Relaxed crystal structures

PaFeAl (C2/m), relaxed in r2SCAN:
{"group": "C2/m", "cell": {"a": 10.973, "b": 4.43, "c": 4.638, "beta": 106.76}, "sites": [["Pa", "4i", 0.1316, 0, 0.3318], ["Fe", "4i", 0.1892, 0, 0.8052], ["Al", "4i", 0.4147, 0, 0.1805]]}

PaFeAl (P-62m), relaxed in r2SCAN:
{"group": "P-62m", "cell": {"a": 6.608, "c": 4.125}, "sites": [["Pa", "3g", 0.5814, 0, 0.5], ["Al", "3f", 0.2304, 0, 0], ["Fe", "2c", "1/3", "2/3", 0], ["Fe", "1b", 0, 0, 0.5]]}

FeGa2Al6 (P4/nbm), relaxed in r2SCAN:
{"group": "P4/nbm", "origin": 2, "cell": {"a": 6.252, "c": 7.616}, "sites": [["Fe", "2a", 0.25, 0.25, 0], ["Al", "8m", 0.4091, 0.5909, 0.1347], ["Al", "4g", 0.25, 0.25, 0.3124], ["Ga", "4f", 0, 0, 0.5]]}
